Relaxed structures: Ag(111) on Hf-ended SrHfO3(101) (orthorhombic perovskite structure)

The metal film is strained to fit the substrate, and the learned potential PET-MAD placed it. DFT then relaxed the substrate's upper half and the film's two nearest planes, with the rest of the film rigid.

The substrate's slab alone (24 Hf, 72 O and 24 Sr atoms), relaxed in r2SCAN+rVV10:
120
Lattice="0 -8.1393 0 16.3127 0 0 0 0 30.8758" pbc="T T F"
O 6.045 -7.808 5.519
O 14.201 -7.808 5.519
O 6.045 -4.402 5.519
O 14.201 -4.402 5.519
O 2.281 -3.724 5.5
O 10.437 -3.724 5.5
O 2.281 -0.348 5.5
O 10.438 -0.348 5.5
Sr 0.369 -2.035 5.574
Sr 4.061 -2.036 5.59
Sr 8.526 -2.035 5.574
Sr 12.217 -2.036 5.59
Sr 4.154 -6.105 5.717
Sr 7.92 -6.105 5.688
Sr 12.31 -6.105 5.717
Sr 16.077 -6.105 5.688
O 1.788 -6.105 7.154
O 9.945 -6.105 7.154
O 0.062 -3.698 7.348
O 8.219 -3.698 7.348
O 0.062 -0.373 7.348
O 8.219 -0.373 7.348
O 5.749 -2.035 7.35
O 13.905 -2.035 7.35
Hf 2.1 -8.119 7.498
Hf 10.256 -8.119 7.498
Hf 2.1 -4.091 7.498
Hf 6.171 -4.058 7.513
Hf 10.256 -4.091 7.498
Hf 14.327 -4.058 7.513
Hf 6.171 -0.013 7.513
Hf 14.327 -0.013 7.513
O 4.136 -7.763 7.739
O 12.293 -7.763 7.739
O 4.136 -4.447 7.739
O 12.293 -4.447 7.739
O 6.572 -6.105 7.79
O 14.728 -6.105 7.79
O 2.399 -2.035 7.832
O 10.555 -2.035 7.832
Sr 0.141 -2.035 9.475
Sr 4.247 -2.035 9.549
Sr 8.297 -2.035 9.475
Sr 12.403 -2.035 9.549
O 1.866 -7.838 9.585
O 10.022 -7.838 9.585
O 1.866 -4.372 9.585
O 10.022 -4.372 9.585
O 6.409 -3.755 9.592
O 14.565 -3.755 9.592
O 6.409 -0.316 9.592
O 14.565 -0.316 9.592
Sr 4.013 -6.105 9.701
Sr 8.139 -6.105 9.743
Sr 12.169 -6.105 9.701
Sr 16.295 -6.105 9.743
O 5.948 -6.104 11.267
O 14.104 -6.104 11.267
O 4.13 -3.784 11.391
O 12.287 -3.784 11.391
O 1.767 -2.034 11.365
O 9.923 -2.034 11.365
O 4.131 -0.284 11.391
O 12.287 -0.284 11.391
Hf 2.083 -4.062 11.611
Hf 6.18 -4.064 11.605
Hf 10.239 -4.062 11.611
Hf 14.337 -4.064 11.605
Hf 2.082 -0.007 11.611
Hf 6.18 -0.004 11.605
Hf 10.239 -0.007 11.611
Hf 14.337 -0.004 11.605
O 0.053 -7.83 11.862
O 8.209 -7.83 11.862
O 2.426 -6.104 11.901
O 10.583 -6.104 11.901
O 0.053 -4.377 11.862
O 8.209 -4.377 11.862
O 6.386 -2.034 12.01
O 14.542 -2.034 12.01
O 5.926 -7.823 13.66
O 14.083 -7.823 13.66
O 5.925 -4.379 13.66
O 14.082 -4.379 13.66
O 2.293 -3.724 13.673
O 10.45 -3.724 13.673
Sr 4.247 -2.034 13.676
Sr 12.404 -2.034 13.676
O 2.293 -0.345 13.673
O 10.449 -0.345 13.673
Sr 0.014 -6.103 13.838
Sr 8.171 -6.103 13.838
Sr 0.102 -2.034 13.753
Sr 8.259 -2.034 13.753
Sr 4.054 -6.103 13.876
Sr 12.21 -6.103 13.876
O 2.031 -6.103 15.45
O 10.187 -6.103 15.45
O 0.045 -4.026 15.396
O 8.202 -4.026 15.396
O 6.15 -2.033 15.4
O 14.306 -2.033 15.4
O 0.045 -0.04 15.395
O 8.202 -0.04 15.395
Hf 6.145 -8.102 15.587
Hf 14.302 -8.102 15.587
Hf 6.145 -4.102 15.588
Hf 14.302 -4.102 15.588
Hf 2.103 -4.004 15.609
Hf 10.259 -4.004 15.609
Hf 2.103 -0.063 15.608
Hf 10.259 -0.063 15.608
O 4.123 -8.089 15.78
O 12.279 -8.089 15.78
O 4.123 -4.116 15.782
O 12.279 -4.116 15.782
O 6.285 -6.102 15.916
O 14.442 -6.102 15.916
O 2.033 -2.033 16.038
O 10.19 -2.033 16.039

The strained film alone (68 Ag atoms), relaxed in r2SCAN+rVV10:
68
Lattice="0 -8.1393 0 16.3127 0 0 0 0 30.8758" pbc="T T F"
Ag 1.877 -7.991 18.361
Ag 15.31 -7.512 18.361
Ag 12.432 -7.033 18.361
Ag 9.553 -6.555 18.361
Ag 6.674 -6.076 18.361
Ag 3.796 -5.597 18.361
Ag 0.917 -5.118 18.361
Ag 14.351 -4.639 18.361
Ag 11.472 -4.161 18.361
Ag 8.594 -3.682 18.361
Ag 5.715 -3.203 18.361
Ag 2.836 -2.724 18.361
Ag 16.27 -2.245 18.361
Ag 13.391 -1.767 18.361
Ag 10.513 -1.288 18.361
Ag 7.634 -0.809 18.361
Ag 4.755 -0.33 18.361
Ag 6.349 -7.758 20.612
Ag 3.47 -7.28 20.612
Ag 0.592 -6.801 20.612
Ag 14.025 -6.322 20.612
Ag 11.147 -5.843 20.612
Ag 8.268 -5.364 20.612
Ag 5.389 -4.886 20.612
Ag 2.511 -4.407 20.612
Ag 15.945 -3.928 20.612
Ag 13.066 -3.449 20.612
Ag 10.187 -2.971 20.612
Ag 7.309 -2.492 20.612
Ag 4.43 -2.013 20.612
Ag 1.551 -1.534 20.612
Ag 14.985 -1.056 20.612
Ag 12.106 -0.577 20.612
Ag 9.228 -0.098 20.612
Ag 13.704 -7.994 22.859
Ag 10.825 -7.515 22.859
Ag 7.946 -7.036 22.859
Ag 5.068 -6.558 22.859
Ag 2.189 -6.079 22.859
Ag 15.623 -5.6 22.859
Ag 12.744 -5.121 22.859
Ag 9.865 -4.643 22.859
Ag 6.987 -4.164 22.859
Ag 4.108 -3.685 22.859
Ag 1.229 -3.206 22.859
Ag 14.663 -2.727 22.859
Ag 11.784 -2.249 22.859
Ag 8.906 -1.77 22.859
Ag 6.027 -1.291 22.859
Ag 3.148 -0.812 22.859
Ag 0.27 -0.334 22.859
Ag 1.869 -7.834 25.212
Ag 15.303 -7.356 25.212
Ag 12.424 -6.877 25.212
Ag 9.545 -6.398 25.212
Ag 6.667 -5.919 25.212
Ag 3.788 -5.441 25.212
Ag 0.909 -4.962 25.212
Ag 14.343 -4.483 25.212
Ag 11.464 -4.004 25.212
Ag 8.586 -3.525 25.212
Ag 5.707 -3.047 25.212
Ag 2.828 -2.568 25.212
Ag 16.262 -2.089 25.212
Ag 13.384 -1.61 25.212
Ag 10.505 -1.131 25.212
Ag 7.626 -0.653 25.212
Ag 4.748 -0.174 25.212
